Relaxed point defects in InTe (P63/mmc)

Each is one defect in a periodic cell, named by the atoms that it adds and removes. Nearby atoms may have rearranged, and its site needn't be the most stable one. Unless it was free, the lattice is the bulk crystal's, which may come from another functional.

One In vacancy (In27Te28, charge +1), relaxed in r2SCAN+rVV10:
55
Lattice="8.6136 7.4596 0 -2.1534 11.1894 0 0 0 17.8874" pbc="T T T"
Te 0.053 4.998 1.551
Te 4.45 5.165 1.605
Te 2.261 8.879 1.57
Te 4.274 12.494 1.636
Te 6.527 16.356 1.627
Te -0.248 12.829 2.343
Te 6.885 9.184 2.478
In 2.148 6.319 2.84
In 6.529 13.75 2.825
In 0.105 10.083 2.994
In 6.554 6.37 3.078
In 2.254 13.887 3.056
In 4.278 10.073 3.154
In 0.005 2.213 4.876
In 2.229 6.238 5.62
In 6.422 13.635 5.625
In 0.074 9.863 5.786
In 2.211 13.708 5.836
In 6.479 6.169 5.861
In 4.281 9.907 5.932
Te 0.047 4.641 6.491
Te -0.127 12.471 6.866
Te 6.665 8.755 6.967
Te 6.53 16.048 7.119
Te 4.287 5.009 7.2
Te 2.148 8.583 7.244
Te 4.359 12.442 7.202
Te -0.037 2.439 10.725
Te 2.088 6.142 10.729
Te 6.411 6.167 10.729
Te -0.045 9.913 10.736
Te 4.274 9.885 10.737
Te 2.098 13.623 10.727
Te 6.437 13.609 10.723
In -0.037 4.902 12.147
In 4.265 4.919 12.12
In 2.115 8.634 12.099
In 6.445 8.648 12.12
In -0.039 12.389 12.136
In 4.274 12.385 12.105
In 6.426 16.098 12.101
In -0.05 4.897 14.933
In 4.258 4.931 14.914
In 2.11 8.661 14.894
In 6.447 8.67 14.907
In -0.057 12.407 14.923
In 4.249 12.406 14.9
In 6.414 16.118 14.892
Te 2.088 6.18 16.3
Te 6.416 6.182 16.284
Te -0.054 9.904 16.278
Te 4.261 9.908 16.273
Te 2.094 13.637 16.313
Te 6.404 13.632 16.296
Te -0.051 2.428 16.354

One In vacancy (In27Te28, charge +3), loosely relaxed in r2SCAN+rVV10:
55
Lattice="8.6136 7.4596 0 -2.1534 11.1894 0 0 0 17.8874" pbc="T T T"
Te 0.057 4.692 1.545
Te 6.601 8.834 1.514
Te 4.262 5.008 1.593
Te 6.488 16.158 1.585
Te 2.112 8.808 1.687
Te 4.161 12.494 1.654
In 6.461 6.357 2.836
In -0.101 10.204 2.829
Te 1.364 1.81 2.868
In 2.016 6.193 2.905
In 4.429 9.958 2.937
In 6.535 13.556 2.865
In 2.008 13.774 3.065
In 6.487 6.304 5.624
In 2.181 6.233 5.698
In 4.425 10.074 5.724
In -0.008 10.165 5.74
In 6.512 13.684 5.664
In 2.206 13.799 5.878
Te 2.182 8.802 6.941
Te 6.495 16.235 6.989
Te 4.367 5.126 7.154
Te 4.415 12.521 7.174
Te 6.305 8.604 7.331
Te 0.037 5.341 7.381
Te 0.297 12.38 7.468
In 0.036 2.581 7.578
Te 6.471 6.106 10.602
Te -0.015 9.828 10.632
Te 4.28 9.913 10.604
Te 6.414 13.61 10.639
Te 0.003 2.445 10.675
Te 2.193 6.162 10.651
Te 2.205 13.606 10.688
In 4.337 4.91 12.04
In 0.004 5.005 12.004
In 2.179 8.646 12.017
In 6.392 8.585 11.954
In 0.066 12.307 11.98
In 6.453 16.079 12.044
In 4.339 12.33 12.089
In 6.492 8.613 14.748
In -0.009 4.89 14.791
In 4.328 4.896 14.832
In 2.178 8.64 14.825
In 0.01 12.359 14.765
In 6.465 16.068 14.835
In 4.329 12.325 14.89
Te 0.009 2.395 16.126
Te 2.139 6.137 16.16
Te 6.462 6.165 16.182
Te 4.357 9.807 16.215
Te 0.009 9.886 16.164
Te 2.134 13.592 16.174
Te 6.483 13.593 16.224

One In vacancy (In27Te28, charge -1), relaxed in r2SCAN+rVV10:
55
Lattice="8.6136 7.4596 0 -2.1534 11.1894 0 0 0 17.8874" pbc="T T T"
Te 4.344 4.999 1.635
Te 2.169 8.704 1.574
Te 4.296 12.407 1.628
Te 6.5 16.148 1.622
Te 0.02 4.707 2.227
Te 6.709 8.864 2.224
Te -0.208 12.568 2.214
In 6.496 6.162 3.076
In 2.211 6.281 3.071
In 0.038 9.882 3.072
In 4.236 9.948 3.077
In 2.221 13.717 3.078
In 6.397 13.703 3.074
In -0.002 2.504 4.459
In 4.236 9.948 5.85
In 6.497 6.161 5.854
In 2.211 6.281 5.857
In 0.039 9.882 5.858
In 2.221 13.715 5.857
In 6.399 13.702 5.856
Te 0.023 4.701 6.696
Te 6.709 8.864 6.701
Te -0.209 12.567 6.716
Te 4.344 4.999 7.295
Te 4.3 12.406 7.303
Te 6.501 16.148 7.308
Te 2.171 8.704 7.356
Te -0.021 2.487 10.571
Te 2.125 6.209 10.631
Te 6.446 6.225 10.625
Te 4.301 9.939 10.628
Te -0.02 9.96 10.629
Te 2.125 13.669 10.627
Te 6.451 13.668 10.618
In -0.016 4.945 12.017
In 4.298 4.972 12.017
In 2.143 8.704 12.017
In 6.474 8.712 12.018
In -0.035 12.449 12.018
In 4.301 12.431 12.016
In 6.452 16.156 12.017
In -0.017 4.944 14.805
In 4.297 4.972 14.808
In 2.141 8.703 14.807
In 6.475 8.714 14.805
In -0.035 12.45 14.805
In 4.3 12.434 14.809
In 6.451 16.156 14.808
Te 2.121 6.208 16.193
Te 6.445 6.227 16.197
Te 4.3 9.94 16.192
Te -0.02 9.961 16.194
Te 2.124 13.67 16.199
Te 6.453 13.668 16.208
Te -0.019 2.488 16.253

One In vacancy (In27Te28, charge -3), relaxed in r2SCAN+rVV10:
55
Lattice="8.6136 7.4596 0 -2.1534 11.1894 0 0 0 17.8874" pbc="T T T"
Te 4.358 4.948 1.727
Te 2.198 8.682 1.681
Te 4.375 12.401 1.749
Te 6.509 16.155 1.739
Te -0.043 12.472 1.834
Te 0.067 4.813 1.88
Te 6.648 8.774 1.925
In 2.154 6.2 3.092
In 6.487 6.245 3.101
In 4.364 9.873 3.1
In 0.067 9.981 3.088
In 2.16 13.621 3.092
In 6.565 13.642 3.096
In 0.062 2.477 4.513
In 2.152 6.203 5.893
In 6.487 6.246 5.889
In 4.36 9.878 5.896
In 0.067 9.983 5.891
In 2.157 13.627 5.886
In 6.563 13.644 5.887
Te 0.065 4.815 7.108
Te 6.648 8.777 7.065
Te -0.046 12.476 7.145
Te 4.368 12.409 7.237
Te 6.512 16.155 7.247
Te 4.354 4.951 7.26
Te 2.192 8.683 7.307
Te -0.052 2.506 10.618
Te 2.084 6.227 10.639
Te 6.407 6.251 10.63
Te -0.051 9.979 10.64
Te 4.26 9.959 10.649
Te 2.09 13.693 10.64
Te 6.41 13.694 10.644
In -0.048 4.976 12.046
In 4.263 4.997 12.043
In 2.103 8.717 12.044
In 6.432 8.727 12.043
In -0.057 12.46 12.047
In 4.258 12.453 12.044
In 6.414 16.189 12.043
In -0.046 4.978 14.846
In 4.262 4.997 14.848
In 2.105 8.713 14.846
In 6.431 8.725 14.841
In -0.056 12.46 14.846
In 4.256 12.453 14.844
In 6.416 16.187 14.848
Te -0.049 9.978 16.248
Te 4.261 9.959 16.236
Te 2.091 13.693 16.249
Te 6.408 13.693 16.245
Te -0.055 2.507 16.267
Te 2.087 6.227 16.255
Te 6.407 6.248 16.256

One In vacancy (In27Te28, charge +2, atomic moments summing to 0.6 μB), loosely relaxed in r2SCAN+rVV10:
55
Lattice="8.6136 7.4596 0 -2.1534 11.1894 0 0 0 17.8874" pbc="T T T"
Te 6.577 8.818 1.509
Te 0.022 4.686 1.562
Te 4.271 5.015 1.611
Te 6.496 16.158 1.591
Te 2.114 8.799 1.667
Te 4.158 12.502 1.659
In -0.086 10.192 2.85
Te 1.395 1.809 2.862
In 2.005 6.194 2.898
In 6.474 6.343 2.857
In 4.411 9.958 2.929
In 6.525 13.562 2.886
In 2.008 13.781 3.072
In 6.504 6.293 5.649
In 2.179 6.234 5.69
In -0.01 10.136 5.729
In 4.413 10.061 5.718
In 6.507 13.687 5.681
In 2.204 13.787 5.879
Te 2.189 8.793 6.961
Te 6.501 16.224 7.021
Te 4.36 5.118 7.144
Te 4.409 12.505 7.166
Te 6.301 8.607 7.327
Te 0.044 5.325 7.369
Te 0.295 12.36 7.456
In 0.042 2.568 7.601
Te 6.466 6.108 10.598
Te 2.198 6.173 10.627
Te -0.014 9.823 10.611
Te 4.27 9.914 10.59
Te 2.208 13.625 10.645
Te 6.42 13.619 10.622
Te -0.003 2.449 10.674
In 4.331 4.908 12.045
In 0.013 5.022 11.999
In 2.174 8.647 12.026
In 6.378 8.585 11.959
In 0.083 12.308 11.962
In 6.455 16.084 12.046
In 4.335 12.345 12.071
In 0.019 12.359 14.748
In 0.009 4.905 14.789
In 4.324 4.895 14.83
In 2.175 8.637 14.822
In 6.481 8.625 14.756
In 6.473 16.073 14.837
In 4.325 12.344 14.868
Te 0.021 2.401 16.119
Te 2.148 6.141 16.186
Te 6.468 6.167 16.191
Te 4.346 9.838 16.214
Te 0.011 9.901 16.177
Te 2.129 13.589 16.191
Te 6.489 13.592 16.23

One In vacancy (In27Te28, charge -2, atomic moments summing to 0.6 μB), relaxed in r2SCAN+rVV10:
55
Lattice="8.6136 7.4596 0 -2.1534 11.1894 0 0 0 17.8874" pbc="T T T"
Te 2.174 8.699 1.594
Te 4.339 4.973 1.664
Te 4.332 12.41 1.664
Te 6.495 16.162 1.658
Te 0.04 4.763 2.086
Te 6.662 8.825 2.082
Te -0.142 12.53 2.062
In 6.478 6.199 3.074
In 2.19 6.263 3.071
In 0.05 9.916 3.068
In 4.275 9.921 3.072
In 2.203 13.675 3.076
In 6.462 13.692 3.073
In 0.009 2.5 4.464
In 6.479 6.197 5.856
In 2.192 6.263 5.862
In 0.051 9.914 5.861
In 4.277 9.922 5.855
In 2.204 13.677 5.857
In 6.461 13.691 5.857
Te 0.041 4.763 6.842
Te 6.663 8.823 6.845
Te -0.14 12.528 6.865
Te 4.341 4.975 7.27
Te 2.178 8.701 7.334
Te 4.331 12.409 7.268
Te 6.496 16.159 7.272
Te -0.027 2.49 10.57
Te 2.114 6.212 10.617
Te 6.433 6.23 10.613
Te 4.293 9.942 10.624
Te -0.028 9.967 10.62
Te 2.118 13.675 10.618
Te 6.44 13.674 10.609
In -0.024 4.952 12.011
In 4.288 4.978 12.013
In 2.133 8.705 12.012
In 6.467 8.713 12.014
In 4.291 12.435 12.012
In -0.04 12.453 12.016
In 6.442 16.163 12.012
In -0.028 4.952 14.807
In 4.286 4.979 14.812
In 2.13 8.705 14.809
In 6.464 8.714 14.808
In 4.29 12.436 14.809
In -0.041 12.453 14.81
In 6.441 16.163 14.812
Te 2.108 6.211 16.202
Te 6.433 6.232 16.211
Te 4.29 9.943 16.197
Te -0.029 9.966 16.205
Te 2.118 13.675 16.205
Te 6.438 13.673 16.214
Te -0.03 2.492 16.252

One Te vacancy (In28Te27, charge +2), relaxed in r2SCAN+rVV10:
55
Lattice="8.6136 7.4596 0 -2.1534 11.1894 0 0 0 17.8874" pbc="T T T"
Te 0.046 4.965 1.67
Te 4.351 4.957 1.686
Te 2.2 8.691 1.673
Te 6.5 8.684 1.669
Te 0.049 12.414 1.665
Te 4.347 12.423 1.671
Te 6.504 16.147 1.677
In 0.036 2.473 3.04
In 2.19 6.209 3.066
In 6.498 6.201 3.064
In 0.037 9.931 3.059
In 4.342 9.939 3.055
In 2.187 13.659 3.064
In 6.492 13.663 3.06
In 0.036 2.47 5.822
In 0.039 9.935 5.845
In 4.351 9.928 5.842
In 2.183 13.653 5.85
In 6.498 13.659 5.848
In 2.185 6.201 5.853
In 6.5 6.21 5.85
Te 0.041 4.941 7.234
Te 4.353 4.954 7.233
Te 2.202 8.692 7.233
Te 6.517 8.697 7.236
Te 0.031 12.421 7.236
Te 4.351 12.414 7.235
Te 6.507 16.148 7.236
Te 2.099 6.191 10.542
Te -0.083 9.99 10.529
Te 6.431 13.68 10.55
Te 6.401 6.234 10.552
Te 4.277 9.963 10.552
Te 2.127 13.708 10.552
In 4.247 4.967 12.021
In 2.095 8.714 11.952
In 4.309 12.445 12.011
In 6.401 16.209 12.002
In -0.041 5.504 12.203
In 5.99 8.461 12.196
In 0.428 12.197 12.19
In 4.27 4.977 14.818
In 2.115 8.71 14.779
In 4.278 12.446 14.809
In 6.413 16.173 14.802
In -0.03 5.042 14.965
In 6.384 8.692 14.959
In 0.014 12.413 14.955
Te -0.038 2.501 16.178
Te 6.417 6.188 16.24
Te 2.159 6.263 16.237
Te -0.043 9.897 16.222
Te 4.214 9.98 16.223
Te 2.152 13.705 16.244
Te 6.377 13.712 16.24

One Te vacancy (In28Te27, charge -2), relaxed in r2SCAN+rVV10:
55
Lattice="8.6136 7.4596 0 -2.1534 11.1894 0 0 0 17.8874" pbc="T T T"
Te 0.034 4.982 1.683
Te 4.345 4.963 1.681
Te 2.191 8.695 1.687
Te 6.482 8.685 1.677
Te 0.051 12.408 1.688
Te 4.336 12.417 1.697
Te 6.496 16.151 1.694
In 0.026 2.477 3.04
In 2.186 6.208 3.086
In 6.483 6.205 3.088
In 0.03 9.929 3.097
In 4.333 9.932 3.097
In 2.179 13.672 3.096
In 6.481 13.665 3.089
In 0.015 2.48 5.827
In 2.182 6.21 5.881
In 6.476 6.206 5.881
In 0.024 9.925 5.89
In 4.321 9.933 5.89
In 2.165 13.679 5.891
In 6.456 13.661 5.88
Te 0.019 4.948 7.254
Te 4.337 4.971 7.3
Te 2.186 8.685 7.297
Te 6.507 8.705 7.266
Te 0.002 12.43 7.266
Te 4.316 12.417 7.289
Te 6.481 16.148 7.275
Te 0.05 9.861 10.636
Te 6.258 13.725 10.645
Te 1.897 13.708 10.709
Te 1.904 5.977 10.759
Te 6.49 6.475 10.762
Te 4.38 9.803 10.79
In 7.195 9.233 11.923
In 4.092 12.38 11.945
In -0.597 12.455 11.851
In -0.439 4.548 11.965
In 4.3 5.035 12.018
In 2.121 8.532 12.027
In 6.443 16.208 12.002
In 6.664 8.813 14.679
In 0.037 12.477 14.691
In 4.279 12.469 14.744
In -0.009 4.965 14.765
In 4.334 4.991 14.818
In 2.149 8.672 14.809
In 6.511 16.179 14.797
Te 6.495 6.311 16.117
Te 4.365 9.939 16.07
Te 2.16 6.21 16.224
Te 0.027 9.958 16.213
Te 2.189 13.706 16.232
Te 6.416 13.693 16.188
Te 0.083 2.533 16.325

One Te vacancy (In28Te27, charge +1, atomic moments summing to 0.6 μB), relaxed in r2SCAN+rVV10:
55
Lattice="8.6136 7.4596 0 -2.1534 11.1894 0 0 0 17.8874" pbc="T T T"
Te 0.054 4.965 1.681
Te 4.36 4.953 1.681
Te 2.203 8.681 1.655
Te 6.495 8.669 1.679
Te 0.065 12.397 1.673
Te 4.351 12.411 1.658
Te 6.512 16.14 1.673
In 0.045 2.46 3.033
In 2.202 6.208 3.069
In 6.508 6.188 3.076
In 0.047 9.914 3.066
In 4.337 9.93 3.057
In 2.2 13.654 3.068
In 6.49 13.654 3.061
In 0.043 2.466 5.81
In 2.196 6.205 5.862
In 6.511 6.196 5.864
In 0.04 9.92 5.859
In 4.341 9.93 5.851
In 2.189 13.661 5.859
In 6.487 13.651 5.853
Te 0.044 4.933 7.221
Te 4.36 4.959 7.248
Te 6.524 8.699 7.222
Te 0.03 12.419 7.23
Te 4.343 12.411 7.248
Te 2.206 8.688 7.257
Te 6.512 16.131 7.251
Te 1.957 6.105 10.696
Te 6.551 6.384 10.701
Te 4.411 9.849 10.707
Te -0.05 10.092 10.676
Te 6.472 13.559 10.66
Te 1.981 13.77 10.69
In 4.309 5.117 11.988
In 2.099 8.689 11.99
In 4.187 12.416 11.953
In -0.36 12.658 12.037
In 6.493 16.116 11.995
In -0.101 4.631 12.091
In 6.833 8.951 12.065
In 4.236 12.446 14.747
In 4.278 5.04 14.778
In 2.101 8.707 14.78
In 6.432 16.142 14.783
In -0.072 4.904 14.917
In 6.497 8.763 14.882
In -0.14 12.508 14.886
Te 2.089 13.724 16.134
Te 2.091 6.232 16.179
Te 6.441 6.235 16.172
Te -0.051 9.967 16.16
Te 4.247 9.961 16.151
Te 6.368 13.675 16.19
Te -0.057 2.507 16.42

One Te vacancy (In28Te27, charge -1, atomic moments summing to 0.6 μB), relaxed in r2SCAN+rVV10:
55
Lattice="8.6136 7.4596 0 -2.1534 11.1894 0 0 0 17.8874" pbc="T T T"
Te 0.038 4.986 1.698
Te 4.352 4.958 1.697
Te 2.198 8.696 1.689
Te 6.484 8.68 1.693
Te 0.062 12.406 1.705
Te 4.341 12.422 1.701
Te 6.504 16.149 1.699
In 0.033 2.476 3.046
In 2.194 6.213 3.091
In 6.495 6.199 3.096
In 0.038 9.922 3.101
In 4.336 9.936 3.097
In 2.19 13.668 3.109
In 6.484 13.668 3.102
In 0.022 2.476 5.829
In 2.187 6.21 5.882
In 6.492 6.203 5.885
In 0.027 9.923 5.892
In 4.326 9.934 5.887
In 2.175 13.674 5.901
In 6.47 13.659 5.892
Te 0.033 4.94 7.255
Te 4.345 4.973 7.292
Te 2.191 8.687 7.294
Te 6.511 8.705 7.26
Te 0.008 12.427 7.264
Te 4.327 12.413 7.291
Te 6.491 16.145 7.284
Te 0.012 9.955 10.643
Te 6.352 13.641 10.632
Te 1.918 6.023 10.718
Te 6.532 6.453 10.73
Te 4.405 9.82 10.75
Te 1.931 13.738 10.704
In 4.133 12.394 11.939
In -0.513 12.547 11.919
In -0.297 4.549 12.001
In 4.307 5.087 11.991
In 2.115 8.592 12.004
In 7.087 9.159 11.95
In 6.463 16.156 11.983
In 6.594 8.783 14.718
In 4.263 12.447 14.731
In -0.029 4.913 14.807
In 4.31 5.02 14.781
In 2.132 8.686 14.786
In -0.068 12.49 14.756
In 6.472 16.158 14.774
Te 6.472 6.276 16.128
Te 4.324 9.939 16.09
Te 2.134 13.706 16.15
Te 2.125 6.213 16.187
Te -0.009 9.966 16.167
Te 6.404 13.673 16.163
Te 0.013 2.51 16.359

One interstitial In atom (In29Te28, charge +1), relaxed in r2SCAN+rVV10:
57
Lattice="8.6136 7.4596 0 -2.1534 11.1894 0 0 0 17.8874" pbc="T T T"
Te 0.033 4.946 1.7
Te 4.324 4.977 1.684
Te 2.149 8.686 1.67
Te 4.333 12.432 1.707
Te 6.411 8.731 1.837
Te 0.082 12.445 1.841
Te 6.467 16.073 1.829
In 2.166 6.209 3.097
In 0.017 2.515 3.168
In 6.424 6.186 3.157
In 0.042 9.897 3.152
In 4.177 9.99 3.159
In 6.491 13.537 3.181
In 2.278 13.746 3.171
In 0.016 2.496 5.938
In 2.165 6.215 5.888
In 6.454 6.21 5.93
In 0.025 9.924 5.925
In 4.282 9.955 5.936
In 2.186 13.701 5.946
In 6.479 13.649 5.957
Te 0.044 4.972 7.318
Te 4.312 4.989 7.319
Te 2.165 8.677 7.316
Te 6.468 8.709 7.278
Te 0.032 12.421 7.279
Te 4.323 12.426 7.323
Te 6.474 16.157 7.287
Te -0.016 2.495 10.599
Te 2.133 6.228 10.563
Te 6.426 6.231 10.607
Te -0.009 9.943 10.606
Te 4.292 9.974 10.568
Te 2.146 13.665 10.566
Te 6.413 13.68 10.568
In -0.022 5.003 11.931
In 4.27 4.953 11.939
In 6.443 16.156 11.947
In 2.176 8.699 11.95
In 6.432 8.728 11.96
In 0.006 12.442 11.955
In 4.292 12.436 11.996
In 4.18 4.905 14.713
In -0.032 5.114 14.707
In 2.281 8.661 14.727
In 6.414 8.757 14.733
In 0.034 12.466 14.727
In 6.44 16.136 14.717
In 4.293 12.444 14.787
Te 6.375 6.208 16.042
Te 0.046 9.92 16.048
Te -0.01 2.577 16.056
Te 2.126 6.22 16.18
Te 4.309 9.967 16.215
Te 2.134 13.675 16.201
Te 6.426 13.705 16.186
In 8.612 7.461 17.885

One interstitial In atom (In29Te28, charge +3), relaxed in r2SCAN+rVV10:
57
Lattice="8.6136 7.4596 0 -2.1534 11.1894 0 0 0 17.8874" pbc="T T T"
Te 0.05 4.933 1.678
Te 4.345 5.023 1.688
Te 2.111 8.697 1.664
Te 4.323 12.434 1.669
Te 6.516 8.688 1.927
Te -0.028 12.399 1.875
Te 6.466 16.223 1.901
In 2.159 6.224 3.104
In 4.175 9.985 3.108
In 6.497 13.553 3.101
In 2.246 13.759 3.1
In 0.032 2.581 3.274
In 6.386 6.182 3.288
In 0.088 9.902 3.27
In 2.164 6.223 5.895
In 4.308 9.921 5.916
In 2.138 13.677 5.908
In 6.498 13.693 5.91
In 0.032 2.519 6.038
In 0.044 9.928 6.037
In 6.449 6.207 6.051
Te 4.33 12.439 7.227
Te 4.277 4.943 7.321
Te 0.028 5.027 7.331
Te 2.215 8.665 7.343
Te 6.466 8.729 7.324
Te 0.047 12.436 7.346
Te 6.484 16.134 7.337
Te -0.025 2.519 10.549
Te 6.412 6.217 10.54
Te 4.241 9.99 10.538
Te -0.008 9.923 10.561
Te 6.429 13.624 10.554
Te 2.181 13.708 10.566
Te 2.129 6.215 10.66
In 6.412 8.727 11.844
In 0.008 12.446 11.835
In 6.427 16.132 11.846
In -0.04 4.96 11.975
In 4.321 4.975 11.979
In 2.15 8.733 11.97
In 4.294 12.429 11.993
In 6.369 8.75 14.612
In 0.07 12.47 14.598
In 6.426 16.07 14.609
In 4.212 4.893 14.786
In -0.04 5.098 14.784
In 2.283 8.666 14.779
In 4.298 12.427 14.784
Te -0.01 2.428 15.984
Te 6.486 6.254 16.008
Te -0.059 9.962 15.957
Te 2.134 6.216 16.217
Te 4.348 9.953 16.222
Te 2.112 13.629 16.198
Te 6.407 13.719 16.207
In 8.612 7.459 17.885

One interstitial In atom (In29Te28, charge -1), relaxed in r2SCAN+rVV10:
57
Lattice="8.6136 7.4596 0 -2.1534 11.1894 0 0 0 17.8874" pbc="T T T"
In 2.378 11.451 0.387
Te 5.252 12.002 1.21
Te -0.339 12.416 1.748
Te 6.48 16.059 1.736
Te 4.453 4.663 1.771
Te 0.2 4.964 1.834
Te 6.399 8.46 1.816
Te 2.175 8.64 1.874
In 2.331 13.078 3.015
In -0.072 9.95 3.106
In 4.357 10.044 3.074
In 6.546 13.613 3.122
In -0.227 2.479 3.187
In 2.424 5.978 3.2
In 6.466 6.012 3.19
In 2.016 13.832 5.781
In -0.031 10.03 5.881
In 4.295 10.101 5.859
In 6.4 13.679 5.908
In -0.04 2.511 5.956
In 2.254 6.237 5.965
In 6.415 6.192 5.966
Te 2.164 8.788 7.218
Te 0.003 5.036 7.271
Te 6.385 8.739 7.273
Te -0.047 12.46 7.337
Te 4.237 12.528 7.298
Te 6.489 16.17 7.285
Te 4.324 5.018 7.474
Te -0.036 2.597 10.592
Te 2.071 6.325 10.596
Te 6.421 6.321 10.572
Te 4.265 10.046 10.641
Te -0.062 10.072 10.602
Te 6.409 13.774 10.605
Te 2.09 13.763 10.654
In -0.055 5.067 12.005
In 4.262 5.103 11.953
In 2.087 8.806 11.977
In 6.452 8.787 11.982
In -0.07 12.536 12.039
In 4.277 12.539 12.012
In 6.416 16.267 11.976
In 4.275 5.167 14.73
In 2.071 8.776 14.749
In -0.022 5.061 14.789
In 6.523 8.766 14.766
In -0.072 12.551 14.831
In 4.313 12.555 14.788
In 6.415 16.305 14.752
Te 4.281 9.993 16.065
Te 2.121 13.849 16.113
Te 6.46 13.828 16.143
Te 2.11 6.322 16.186
Te 6.418 6.302 16.194
Te -0.045 10.044 16.189
Te -0.054 2.612 16.254

One interstitial In atom (In29Te28, charge -3), relaxed in r2SCAN+rVV10:
57
Lattice="8.6136 7.4596 0 -2.1534 11.1894 0 0 0 17.8874" pbc="T T T"
Te 6.436 8.705 1.404
Te 0.141 12.364 1.492
Te 6.49 16.086 1.494
Te 0.1 4.913 1.704
Te 2.128 8.659 1.743
Te 4.33 12.439 1.679
Te 4.4 4.969 1.775
In 4.384 9.886 2.939
In 0.066 2.28 3.044
In 6.537 13.676 2.99
In 6.622 6.356 3.089
In -0.122 9.925 3.148
In 2.118 13.634 3.077
In 2.219 6.179 3.157
In -2.114 11.111 5.064
In 4.589 9.987 5.703
In 6.31 13.864 5.764
In 0.684 3.206 5.945
In 5.398 6.507 5.874
In 2.053 13.426 5.87
In 2.186 6.017 5.958
In 0.287 8.881 6.096
Te 6.934 9.004 6.938
Te 5.825 16.357 6.965
Te 0.063 11.85 7.063
Te 4.349 12.383 7.17
Te 2.992 8.421 7.383
Te -0.192 5.847 7.543
Te 3.952 4.465 7.582
Te -0.021 2.518 10.609
Te 2.132 6.262 10.634
Te 6.425 6.279 10.593
Te -0.044 9.959 10.599
Te 4.296 10.017 10.639
Te 2.114 13.651 10.65
Te 6.359 13.705 10.628
In -0.048 5.022 11.976
In 4.3 4.99 11.982
In 6.439 8.748 12.022
In 2.138 8.756 12
In -0.044 12.432 12.032
In 6.416 16.194 12.007
In 4.261 12.469 12.087
In -0.037 5.015 14.768
In 4.292 4.997 14.771
In 2.119 8.743 14.787
In 6.425 8.741 14.811
In -0.022 12.463 14.823
In 6.434 16.197 14.798
In 4.27 12.466 14.858
Te -0.036 2.537 16.188
Te 2.123 6.241 16.164
Te 6.418 6.245 16.189
Te -0.031 9.97 16.208
Te 4.249 9.968 16.215
Te 2.112 13.737 16.221
Te 6.444 13.71 16.208

One interstitial In atom (In29Te28, charge +2, atomic moments summing to 0.6 μB), relaxed in r2SCAN+rVV10:
57
Lattice="8.6136 7.4596 0 -2.1534 11.1894 0 0 0 17.8874" pbc="T T T"
In 8.611 7.459 -0.001
Te 0.046 4.938 1.689
Te 4.345 5.002 1.692
Te 2.134 8.694 1.671
Te 4.33 12.432 1.685
Te 6.471 8.706 1.889
Te 0.031 12.421 1.857
Te 6.474 16.155 1.879
In 2.168 6.217 3.103
In 4.181 9.99 3.136
In 6.498 13.543 3.139
In 2.266 13.752 3.137
In 0.03 2.547 3.229
In 6.411 6.185 3.241
In 0.074 9.906 3.223
In 2.17 6.221 5.895
In 4.302 9.94 5.929
In 2.163 13.691 5.929
In 6.493 13.671 5.932
In 0.029 2.513 5.998
In 6.454 6.211 6.01
In 0.04 9.93 5.993
Te 0.041 5.006 7.331
Te 4.292 4.964 7.33
Te 2.198 8.673 7.334
Te 6.472 8.725 7.312
Te 0.043 12.433 7.323
Te 4.329 12.436 7.277
Te 6.485 16.144 7.318
Te -0.026 2.509 10.565
Te 2.128 6.215 10.608
Te 6.413 6.22 10.562
Te -0.014 9.928 10.573
Te 4.259 9.979 10.551
Te 6.418 13.645 10.554
Te 2.164 13.689 10.559
In 6.419 8.723 11.89
In 0.002 12.442 11.878
In 6.429 16.14 11.885
In -0.035 4.979 11.954
In 4.294 4.963 11.957
In 2.155 8.712 11.955
In 4.288 12.431 11.99
In 0.047 12.468 14.646
In 4.192 4.899 14.75
In -0.041 5.108 14.748
In 2.277 8.662 14.748
In 6.385 8.747 14.66
In 6.428 16.104 14.655
In 4.291 12.435 14.782
Te -0.017 2.497 16.009
Te 6.427 6.231 16.026
Te -0.014 9.945 15.995
Te 2.128 6.219 16.2
Te 4.325 9.957 16.211
Te 2.115 13.65 16.195
Te 6.412 13.715 16.197

One interstitial In atom (In29Te28, charge -2, atomic moments summing to 0.6 μB), relaxed in r2SCAN+rVV10:
57
Lattice="8.6136 7.4596 0 -2.1534 11.1894 0 0 0 17.8874" pbc="T T T"
Te 6.516 8.735 1.54
Te 0.091 12.36 1.617
Te 4.339 12.444 1.613
Te 6.492 16.155 1.574
Te 0.075 4.935 1.675
Te 4.424 4.964 1.722
Te 2.162 8.682 1.718
In 4.383 9.937 2.941
In 2.164 13.635 3.044
In 6.507 13.694 2.968
In 0.101 2.398 3.136
In 2.23 6.176 3.06
In 6.577 6.345 3.134
In -0.042 9.88 3.241
In -2.102 11.034 5.122
In 4.577 10.036 5.698
In 6.274 13.854 5.742
In 2.192 6.021 5.848
In 2.113 13.403 5.827
In 5.455 6.494 5.875
In 0.545 3.087 6.011
In 0.278 8.945 6.252
Te 6.862 8.941 6.991
Te 5.84 16.306 7.04
Te 0.068 11.955 7.102
Te 4.362 12.385 7.221
Te 3.036 8.353 7.311
Te -0.159 5.693 7.42
Te 3.991 4.502 7.458
Te -0.033 2.527 10.593
Te 2.117 6.254 10.628
Te 6.408 6.273 10.59
Te -0.051 9.957 10.592
Te 4.277 10.008 10.62
Te 2.105 13.675 10.637
Te 6.378 13.717 10.625
In -0.048 5.015 11.99
In 4.285 4.999 11.997
In 2.127 8.748 11.997
In 6.432 8.748 12.001
In -0.053 12.441 12.007
In 6.405 16.207 12.002
In 4.263 12.467 12.052
In -0.034 5.008 14.78
In 4.283 5.004 14.785
In 2.116 8.739 14.785
In 6.426 8.743 14.791
In -0.035 12.462 14.798
In 4.268 12.469 14.83
In 6.423 16.204 14.794
Te -0.041 2.528 16.184
Te 2.116 6.248 16.176
Te 6.416 6.259 16.189
Te -0.038 9.977 16.192
Te 4.256 9.97 16.195
Te 2.102 13.721 16.199
Te 6.431 13.716 16.192
